Crystal record: BaMgSe2 (Cmcm)

BaMgSe2 was built from BaMgS2 (Cmcm; itself a constructed crystal) by replacing S by Se.

How was it computed?
Our DFT code relaxed the cell in HSE06, with our DFT code's soft PAW datasets, plane waves to 420 eV, Gaussian smearing of 0.02 eV. That geometry also served for G0W0@PBEsol (VASP). A copy was also relaxed with r2SCAN (our DFT code).

Computing times, on virtual CPUs of a shared AMD EPYC server
Method | k-points | One run
HSE06 (our DFT code) | 7×7×4 | 43 s on 8 CPUs
r2SCAN (our DFT code) | 7×7×4 | 72 s on 1 CPU
HSE03 (VASP) | 4×4×2 | not given
G0W0@PBEsol (VASP) | 3×3×2 | not given
evGW0@r2SCAN (VASP) | 3×3×1 | not given
G0W0+BSE (VASP) | 7×7×4 | not given
One run is the wall time to compute the 8-atom cell from scratch, at fixed geometry with those k-points, plus any analysis of its bands, orbitals and charges, which differs between methods. The time of a method with +BSE in its name includes its semilocal bands and screening, but not the run whose gap it borrows.

A machine-learned potential finds that this structure, once disturbed, distorts and gains at least 7 meV per atom. The G0W0@PBEsol k-mesh misses a band edge, which was reached by a step of 0.15 eV along the r2SCAN bands.

Where are the atoms?
The crystal is orthorhombic (Cmcm). Its primitive cell in JSON:
{"lattice_angstrom": [[2.1571, -7.3512, 0.0], [2.1571, 7.3512, 0.0], [0.0, 0.0, 7.508]], "species": ["Mg", "Mg", "Se", "Se", "Se", "Se", "Ba", "Ba"], "fractional": [[0.8826, 0.1174, 0.75], [0.1174, 0.8826, 0.25], [0.0, 0.0, 0.5], [0.0, 0.0, 0.0], [0.2883, 0.7117, 0.75], [0.7117, 0.2883, 0.25], [0.618, 0.382, 0.75], [0.382, 0.618, 0.25]]}

What does the calculation predict?
Method | Band gap (eV) | Formation energy (eV/atom) | Volume per atom (Å³) | Harmonic-mean electron mass (m_e)
HSE06 | 2.81 | −1.827 | 29.76 | n/a
G0W0@PBEsol | 3.08 | n/a | n/a | n/a
r2SCAN | 2.40 | −1.910 | 29.84 | 0.461

In HSE06 the gap is indirect. The self-consistent evGW0@r2SCAN in the program VASP gives a band gap of 3.28 eV. Excitons were added by the Bethe-Salpeter equation (G0W0+BSE, in VASP), on r2SCAN bands moved rigidly to the gap of G0W0@PBEsol. The equation's k-mesh and limited bands can put its refractive index 5% off, or 10% near the absorption edge. Too narrow a borrowed gap puts the excitons too low by as much, and an index too high. In G0W0+BSE, the mean refractive index at 589 nm is 2.42.

What is known of its stability?
At 0 K, PBEsol in our DFT code finds it unstable against strain.